Relaxed crystal structures

ThCoC (P42/mmc), relaxed in r2SCAN:
{"group": "P4_2/mmc", "cell": {"a": 3.668, "c": 7.403}, "sites": [["Th", "2e", 0, 0, 0.25], ["Co", "2b", 0.5, 0.5, 0], ["C", "2c", 0, 0.5, 0]]}

LaCoC (P21/c), relaxed in r2SCAN:
{"group": "P2_1/c", "cell": {"a": 5.336, "b": 6.248, "c": 6.501, "beta": 120.38}, "sites": [["La", "4e", 0.1656, 0.042, 0.3387], ["Co", "4e", 0.4393, 0.6197, 0.6017], ["C", "4e", 0.4468, 0.6697, 0.3114]]}

YCoC (Cmcm), relaxed in r2SCAN:
{"group": "Cmcm", "cell": {"a": 4.975, "b": 8.477, "c": 4.6}, "sites": [["Y", "4c", 0, 0.6908, 0.25], ["Co", "4a", 0, 0, 0], ["C", "4c", 0, 0.1705, 0.25]]}

CeCoC (P21/c), relaxed in r2SCAN:
{"group": "P2_1/c", "cell": {"a": 5.141, "b": 6.2, "c": 6.477, "beta": 121.31}, "sites": [["Ce", "4e", 0.1632, 0.0451, 0.3423], ["Co", "4e", 0.4344, 0.621, 0.6003], ["C", "4e", 0.4439, 0.6687, 0.3089]]}

NaCoC (Cmce), relaxed in r2SCAN:
{"group": "Cmce", "cell": {"a": 8.919, "b": 6.181, "c": 6.114}, "sites": [["Na", "8d", 0.1897, 0, 0], ["Co", "8f", 0, 0.1341, 0.3678], ["C", "8f", 0, 0.1565, 0.6618]]}

Mn2Co2C (P4/mmm), relaxed in r2SCAN:
{"group": "P4/mmm", "cell": {"a": 4.014, "c": 3.539}, "sites": [["Mn", "2f", 0, 0.5, 0], ["Co", "1b", 0, 0, 0.5], ["Co", "1d", 0.5, 0.5, 0.5], ["C", "1a", 0, 0, 0]]}

LaCo2C2 (P4/mbm), relaxed in r2SCAN:
{"group": "P4/mbm", "cell": {"a": 6.132, "c": 3.974}, "sites": [["La", "2a", 0, 0, 0], ["Co", "4h", 0.3674, 0.8674, 0.5], ["C", "4h", 0.1628, 0.6628, 0.5]]}

BaCo2C2 (P4/mbm), relaxed in r2SCAN:
{"group": "P4/mbm", "cell": {"a": 6.125, "c": 4.658}, "sites": [["Ba", "2a", 0, 0, 0], ["Co", "4h", 0.3664, 0.8664, 0.5], ["C", "4h", 0.1594, 0.6594, 0.5]]}

Mo3Co2C (P4132), relaxed in r2SCAN:
{"group": "P4_132", "cell": {"a": 6.684}, "sites": [["Mo", "12d", 0.125, 0.2033, 0.4533], ["Co", "8c", 0.0724, 0.0724, 0.0724], ["C", "4a", 0.375, 0.375, 0.375]]}
